Relaxed structures: SrHf0.5Ge0.5O3/PbHfO3 on NdScO3(001)

Each layer is strained to the substrate's lattice, and an alloy is one ordered cell. In a superlattice, the layers' middles were held while the interfaces relaxed.

Bulk SrHf0.5Ge0.5O3, strained in its (001) plane, started from a⁻a⁻c⁻ tilts (SrHf0.5Ge0.5O3), relaxed in r2SCAN:
{"group": "P-1", "cell": {"a": 5.595, "b": 5.595, "c": 5.6, "alpha": 91.76, "beta": 118.99, "gamma": 118.96}, "sites": [["Ge", "1g", 0, 0.5, 0.5], ["Hf", "1a", 0, 0, 0], ["O", "2i", 0.0003, 0.724, 0.2427], ["O", "2i", 0.0347, 0.2621, 0.2957], ["O", "2i", 0.4813, 0.7582, 0.7578], ["Sr", "2i", 0.4997, 0.25, 0.7496]]}

A superlattice of the two layers (7 Ge, 17 Hf, 72 O, 11 Pb and 13 Sr atoms), relaxed in r2SCAN:
120
Lattice="5.683 0 0 0 5.683 0 0.0303 -0.1365 48.4595" pbc="T T T"
Hf 5.681 0 0.063
Ge 2.834 2.834 0.077
O 4.186 1.468 0.158
O 4.205 4.201 0.158
Pb 0.027 2.807 2.044
O 2.673 2.876 2.009
Pb 2.834 5.582 2.031
O 0.163 5.675 2.12
O 4.583 1.72 4.072
O 3.944 4.558 4.059
Hf 2.84 2.808 4.15
Hf 0.007 5.661 4.197
O 1.729 1.097 4.29
O 1.115 3.929 4.267
O 3.045 2.841 6.273
Pb 5.618 2.823 6.283
Pb 2.899 5.62 6.288
O 5.478 5.614 6.3
O 1.12 1.672 8.3
O 1.722 4.513 8.3
Hf 2.841 2.792 8.41
Hf 5.683 5.633 8.41
O 3.961 1.071 8.521
O 4.563 3.912 8.521
Pb 0.06 2.779 10.513
O 2.637 2.779 10.513
O 0.205 5.621 10.513
Pb 2.781 5.621 10.513
O 4.563 1.647 12.505
O 3.961 4.488 12.505
Hf 2.841 2.767 12.615
Hf 5.683 5.609 12.615
O 1.722 1.046 12.726
O 1.12 3.887 12.726
O 3.046 2.755 14.718
Pb 5.623 2.755 14.718
Pb 2.902 5.596 14.718
O 5.478 5.596 14.718
O 1.124 1.623 16.74
O 1.723 4.461 16.681
Hf 2.844 2.742 16.826
Hf 5.686 5.584 16.813
O 3.972 1.029 16.947
O 4.571 3.858 16.913
Pb 0.059 2.765 18.896
O 2.639 2.82 18.936
O 0.207 5.487 18.909
Pb 2.784 5.528 18.959
O 4.563 1.609 20.884
Hf 2.838 2.712 21.046
O 3.94 4.454 20.972
Hf 5.673 5.562 20.997
O 1.737 0.981 21.125
O 1.127 3.85 21.194
O 5.492 -0.055 23.053
Pb 5.641 2.674 23.119
O 3.026 2.682 23.156
Sr 2.849 5.53 23.151
O 1.513 4.107 24.94
O 1.479 1.346 24.983
Ge 2.842 2.703 25.06
Hf 5.686 5.546 25.086
O 4.18 1.315 25.232
O 4.221 4.061 25.186
O 2.66 2.738 26.933
Sr 5.687 2.704 27.026
Sr 2.84 5.542 27.036
O 0.187 5.528 27.123
O 4.324 1.236 28.838
O 4.32 4.181 28.857
Hf 2.847 2.707 28.971
Ge 5.687 5.545 28.979
O 1.374 1.23 29.093
O 1.37 4.176 29.116
O 5.5 5.557 30.834
Sr 5.689 2.703 30.922
Sr 2.852 5.548 30.924
O 3.041 2.7 31.013
O 1.486 1.337 32.74
O 1.487 4.074 32.74
Ge 2.853 2.705 32.871
Hf 5.695 5.547 32.871
O 4.22 1.336 33.003
O 4.22 4.073 33.003
O 2.663 2.705 34.73
Sr 5.699 2.705 34.82
Sr 2.853 5.546 34.819
O 0.206 5.547 34.91
O 4.332 1.232 36.637
O 4.333 4.178 36.637
Hf 2.858 2.705 36.768
Ge 5.699 5.547 36.768
O 1.383 1.233 36.9
O 1.383 4.178 36.9
O 5.509 5.546 38.627
Sr 5.699 2.705 38.716
Sr 2.862 5.547 38.717
O 3.052 2.705 38.807
O 1.496 1.337 40.551
O 1.497 4.074 40.55
Ge 2.864 2.705 40.679
Hf 5.703 5.546 40.677
O 4.229 1.336 40.807
O 4.23 4.073 40.807
O 2.683 2.705 42.551
Sr 5.706 2.706 42.64
Sr 2.864 5.547 42.638
O 0.201 5.546 42.726
O 4.344 1.234 44.48
O 4.338 4.182 44.481
Hf 2.864 2.705 44.603
Ge 5.71 5.546 44.599
O 1.392 1.229 44.72
O 1.387 4.177 44.721
O 5.541 5.547 46.474
Sr 5.705 2.705 46.557
Sr 2.871 5.547 46.558
O 3.034 2.703 46.651
O 1.48 1.369 48.394
O 1.524 4.092 48.39
